Relaxed structures: P63/mmc Cd(0001) on P21 HfZrO4(102) [ferroelectric hafnia (210)]

8 cells of Cd(0001) on 1 of HfZrO4(102), with [1-100] along [010]; the film is strained by −2.0% and −4.7% in the plane and +6.5% along its normal. The learned potential PET-MAD placed the film on the substrate, for up to three pairs of terminations. DFT then relaxed up to 6 Å on each side of the interface, with the rest of the substrate held and the rest of the film rigid, and the same atoms of each slab alone.

The interface (40 Cd, 16 Hf, 64 O and 16 Zr atoms), relaxed in r2SCAN+rVV10:
136
Lattice="5.0603 0 0 0 11.3636 0 0 0 46.08" pbc="T T F"
O 3.863 0.816 6.949
O 4.167 6.34 6.924
Hf 4.895 10.657 7.615
Zr 2.976 5.015 7.739
O 3.683 9.043 7.715
O 4.101 3.392 7.914
O 1.099 8.945 7.889
O 1.585 3.357 7.998
O 1.571 0.053 8.313
Hf 2.758 1.746 8.348
Zr 4.928 7.431 8.446
O 1.618 6.195 8.651
Zr 2.411 9.535 9.331
O 4.12 10.899 9.417
O 4.08 5.517 9.462
Hf 0.184 3.65 9.607
O 3.896 2.052 10.029
O 1.351 1.99 10.243
O 3.73 8.04 10.159
O 1.188 7.996 10.357
O 1.826 4.446 10.654
Hf 2.453 6.366 10.68
Zr 0.037 0.485 11.003
O 1.762 10.671 10.97
O 4.407 3.862 11.672
Zr 2.586 2.762 11.759
Hf 5.035 8.244 12.025
O 4.311 10.126 12.036
O 3.782 6.528 12.331
O 3.784 1.19 12.536
O 1.254 6.458 12.486
O 1.252 1.119 12.691
O 1.805 8.882 12.963
Hf 2.516 10.784 12.987
O 1.832 3.837 13.302
Zr 5.04 4.938 13.277
O 4.362 8.28 14.046
Zr 2.51 7.18 14.071
Hf 5.046 1.334 14.361
O 4.335 3.236 14.385
O 3.782 10.998 14.658
O 1.254 10.928 14.812
O 3.784 5.66 14.862
O 1.252 5.589 15.017
O 1.805 1.988 15.29
Hf 2.516 3.89 15.314
O 1.832 8.307 15.629
Zr 5.04 9.408 15.604
Zr 2.51 0.286 16.398
O 4.362 1.387 16.373
Hf 5.046 5.804 16.688
O 4.335 7.706 16.712
O 3.782 4.105 16.985
O 1.254 4.034 17.139
O 3.784 10.13 17.189
O 1.252 10.059 17.344
O 1.805 6.458 17.617
Hf 2.516 8.36 17.64
Zr 5.04 2.514 17.93
O 1.832 1.414 17.955
Zr 2.51 4.756 18.725
O 4.362 5.857 18.7
O 4.335 0.813 19.038
Hf 5.046 10.274 19.015
O 3.782 8.575 19.311
O 3.784 3.236 19.516
O 1.254 8.504 19.466
O 1.251 3.162 19.703
Hf 2.504 1.452 19.978
O 1.792 10.927 19.955
Zr 0.028 6.945 20.244
O 1.859 5.824 20.322
Zr 2.549 9.225 21.025
O 4.313 10.365 21.032
Hf 4.993 3.339 21.343
O 4.343 5.253 21.359
O 3.721 1.699 21.651
O 1.194 1.619 21.816
O 3.844 7.697 21.77
O 1.329 7.625 21.953
Hf 2.645 5.989 22.379
O 1.554 4.139 22.537
O 1.632 10.168 22.616
Zr 4.972 0.119 22.677
O 4.161 3.497 23.367
Zr 2.413 2.243 23.478
Hf 0.157 7.91 23.59
O 4.111 9.648 23.695
O 4.028 6.316 24.005
O 3.663 0.758 24.113
O 1.48 6.255 24.062
O 1.183 0.652 24.278
Zr 0.351 4.671 24.41
Hf 2.42 10.427 24.498
O 1.355 8.798 24.946
O 1.668 3.286 25.039
Cd 3.766 6.574 26.949
Cd 1.261 2.326 27.145
Cd 1.267 8.031 27.132
Cd 3.816 0.892 27.189
Cd 3.797 3.756 27.41
Cd 3.81 9.411 27.487
Cd 1.258 5.257 27.67
Cd 1.269 10.896 27.705
Cd 2.086 3.671 30.047
Cd 2.088 9.35 30.197
Cd 4.625 7.942 30.263
Cd 2.095 0.858 30.432
Cd 4.624 2.275 30.362
Cd 4.604 5.111 30.355
Cd 4.612 10.793 30.351
Cd 2.089 6.526 30.452
Cd 3.79 0.855 33.248
Cd 1.26 2.275 33.248
Cd 3.79 3.696 33.248
Cd 1.26 5.116 33.248
Cd 3.79 6.537 33.248
Cd 1.26 7.957 33.248
Cd 3.79 9.377 33.248
Cd 1.26 10.798 33.248
Cd 2.104 0.849 36.2
Cd 4.634 2.27 36.2
Cd 2.104 3.69 36.2
Cd 4.634 5.111 36.2
Cd 2.104 6.531 36.2
Cd 4.634 7.952 36.2
Cd 2.104 9.372 36.2
Cd 4.634 10.793 36.2
Cd 3.791 0.853 39.152
Cd 1.261 2.274 39.152
Cd 3.791 3.694 39.152
Cd 1.261 5.115 39.152
Cd 3.791 6.535 39.152
Cd 1.261 7.956 39.152
Cd 3.791 9.376 39.152
Cd 1.261 10.797 39.152

The slab of P21 HfZrO4(102) [ferroelectric hafnia (210)] alone (16 Hf, 64 O and 16 Zr atoms), relaxed in r2SCAN+rVV10:
96
Lattice="5.0603 0 0 0 11.3636 0 0 0 32" pbc="T T F"
O 3.863 0.816 6.944
O 4.167 6.34 6.92
Hf 4.895 10.657 7.61
Zr 2.976 5.015 7.734
O 3.683 9.043 7.71
O 4.101 3.392 7.909
O 1.099 8.945 7.884
O 1.585 3.357 7.993
O 1.571 0.053 8.308
Hf 2.758 1.746 8.343
Zr 4.928 7.431 8.441
O 1.618 6.195 8.646
Zr 2.411 9.535 9.326
O 4.12 10.899 9.412
O 4.08 5.517 9.458
Hf 0.184 3.65 9.603
O 3.896 2.052 10.024
O 1.351 1.99 10.238
O 3.73 8.04 10.155
O 1.188 7.996 10.352
O 1.826 4.446 10.649
Hf 2.453 6.366 10.675
Zr 0.037 0.485 10.998
O 1.762 10.671 10.965
O 4.407 3.862 11.667
Zr 2.586 2.762 11.754
Hf 5.035 8.244 12.02
O 4.311 10.126 12.031
O 3.782 6.528 12.326
O 3.784 1.19 12.531
O 1.254 6.458 12.481
O 1.252 1.119 12.686
O 1.805 8.882 12.959
Hf 2.516 10.784 12.982
O 1.832 3.837 13.297
Zr 5.04 4.938 13.272
O 4.362 8.28 14.041
Zr 2.51 7.18 14.067
Hf 5.046 1.334 14.357
O 4.335 3.236 14.38
O 3.782 10.998 14.653
O 1.254 10.928 14.808
O 3.784 5.66 14.858
O 1.252 5.589 15.012
O 1.805 1.988 15.285
Hf 2.516 3.89 15.309
O 1.832 8.307 15.624
Zr 5.04 9.408 15.599
Zr 2.51 0.286 16.393
O 4.362 1.387 16.368
Hf 5.046 5.804 16.683
O 4.335 7.706 16.707
O 3.782 4.105 16.98
O 1.254 4.034 17.134
O 3.784 10.13 17.184
O 1.252 10.059 17.339
O 1.805 6.458 17.612
Hf 2.516 8.36 17.636
Zr 5.04 2.514 17.925
O 1.832 1.414 17.951
Zr 2.51 4.756 18.72
O 4.362 5.857 18.695
O 4.335 0.813 19.034
Hf 5.046 10.274 19.01
O 3.782 8.575 19.306
O 3.784 3.236 19.511
O 1.254 8.504 19.461
O 1.25 3.156 19.704
Hf 2.499 1.446 19.979
O 1.782 10.928 19.961
Zr 0.056 6.929 20.243
O 1.884 5.828 20.321
Zr 2.567 9.207 21.003
O 4.295 10.381 21.022
Hf 4.975 3.317 21.328
O 4.368 5.246 21.353
O 3.705 1.69 21.648
O 1.186 1.64 21.847
O 3.878 7.701 21.752
O 1.362 7.63 21.961
Hf 2.713 6.034 22.394
O 1.545 4.17 22.536
O 1.579 10.142 22.591
Zr 4.935 0.148 22.675
O 4.141 3.497 23.351
Zr 2.391 2.257 23.556
Hf 0.232 7.951 23.642
O 4.087 9.635 23.672
O 4.118 6.337 23.989
O 3.625 0.744 24.115
O 1.575 6.3 24.085
O 1.145 0.639 24.285
Zr 0.443 4.68 24.266
Hf 2.357 10.397 24.396
O 1.633 3.343 25.064
O 1.319 8.876 25.051

The strained slab of P63/mmc Cd(0001) alone (40 Cd atoms), relaxed in r2SCAN+rVV10:
40
Lattice="5.0603 0 0 0 11.3636 0 0 0 25.6" pbc="T T F"
Cd 3.791 5.777 6.94
Cd 3.792 0.096 6.958
Cd 1.263 1.516 6.975
Cd 3.793 2.937 7.029
Cd 1.261 4.357 6.971
Cd 1.263 7.198 6.992
Cd 3.793 8.619 7.016
Cd 1.262 10.038 6.977
Cd 2.079 0.099 9.9
Cd 4.61 1.518 9.88
Cd 2.08 2.941 9.875
Cd 4.609 4.362 9.893
Cd 2.079 5.781 9.896
Cd 4.609 7.2 9.875
Cd 2.08 8.622 9.881
Cd 4.609 10.043 9.892
Cd 3.783 0.089 12.815
Cd 1.253 1.509 12.815
Cd 3.783 2.93 12.815
Cd 1.253 4.35 12.815
Cd 3.783 5.771 12.815
Cd 1.253 7.191 12.815
Cd 3.783 8.612 12.815
Cd 1.253 10.032 12.815
Cd 2.097 0.084 15.767
Cd 4.627 1.504 15.767
Cd 2.097 2.924 15.767
Cd 4.627 4.345 15.767
Cd 2.097 5.765 15.767
Cd 4.627 7.186 15.767
Cd 2.097 8.606 15.767
Cd 4.627 10.027 15.767
Cd 3.784 0.088 18.719
Cd 1.254 1.508 18.719
Cd 3.784 2.929 18.719
Cd 1.254 4.349 18.719
Cd 3.784 5.769 18.719
Cd 1.254 7.19 18.719
Cd 3.784 8.61 18.719
Cd 1.254 10.031 18.719
